Relaxed point defects in Cs3La3HgCd2Se9 (Cmcm)

Each is one defect in a periodic cell, named by the atoms that it adds and removes. Nearby atoms may have rearranged, and its site needn't be the most stable one. Unless it was free, the lattice is the bulk crystal's, which may come from another functional.

One Se vacancy (Cd8Cs12Hg4La12Se35), relaxed in r2SCAN+rVV10:
71
Lattice="13.2891 0 0 6.6445 -7.8438 11.4964 -26.5782 0 -22.9927" pbc="T T T"
Se -22.149 -0.945 -20.122
Se -17.718 -0.945 -20.122
Se -13.289 -0.949 -20.115
La -17.725 -0.005 -17.25
La -13.289 -0.005 -17.245
La -8.854 -0.005 -17.25
Se -19.934 -2.001 -16.663
Se -15.508 -1.961 -16.607
Se -11.07 -1.961 -16.607
Hg -6.645 -0.774 -14.367
Cd -15.509 -0.639 -14.361
Cd -11.069 -0.639 -14.361
Cs -13.289 -4.076 -14.336
Cs -17.73 -4.045 -14.348
Cs -8.848 -4.045 -14.348
Se -15.512 -1.973 -12.111
Se -11.066 -1.973 -12.111
Se -6.645 -2.015 -12.063
La -13.289 -0.03 -11.493
La -8.846 -0.03 -11.474
La -4.443 -0.03 -11.474
Se -8.873 -5.907 -10.883
Se -4.416 -5.907 -10.883
Se -13.289 -5.843 -10.909
Cs -6.645 -3.866 -8.771
Cd -8.872 -7.219 -8.635
Cd -4.417 -7.219 -8.635
Hg -13.289 -7.091 -8.626
Cs -11.064 -3.824 -8.639
Cs -2.225 -3.824 -8.639
Se 0 -0.976 -8.609
Se -8.839 -0.955 -8.546
Se -4.45 -0.955 -8.546
Se -8.858 -5.882 -6.38
Se -4.431 -5.882 -6.38
Se 0 -5.852 -6.323
La 0 -0.034 -5.728
Se -2.276 -1.927 -5.131
Se 2.276 -1.927 -5.131
Hg 6.645 -1.104 -3.576
Se -6.645 -6.902 -2.86
Se -2.211 -6.916 -2.851
Se 2.211 -6.916 -2.851
Cs 0 -4.035 -2.896
Cd -2.235 -0.6 -2.862
Cd 2.235 -0.6 -2.862
Cs -4.39 -4.07 -2.761
Cs 4.39 -4.07 -2.761
Se 6.645 -1.931 -0.783
Se -2.207 -1.975 -0.642
Se 2.207 -1.975 -0.642
La 4.481 -0.033 -0.063
La 8.808 -0.033 -0.063
La 0 -0.008 -0.005
Se 0 -5.864 0.582
Se 4.417 -5.92 0.64
Se 8.872 -5.92 0.64
Cs 6.645 -3.767 2.731
Cs 2.225 -3.778 2.828
Cs 11.064 -3.778 2.828
Cd 4.43 -7.247 2.882
Cd 8.859 -7.247 2.882
Hg 0 -7.082 2.881
Se 4.473 -5.85 5.095
Se 8.816 -5.85 5.095
Se 13.289 -5.816 5.164
La 2.289 -7.68 5.789
La 11 -7.68 5.789
Se 6.645 -6.901 8.61
Se 11.028 -6.865 8.618
Se 15.55 -6.865 8.618
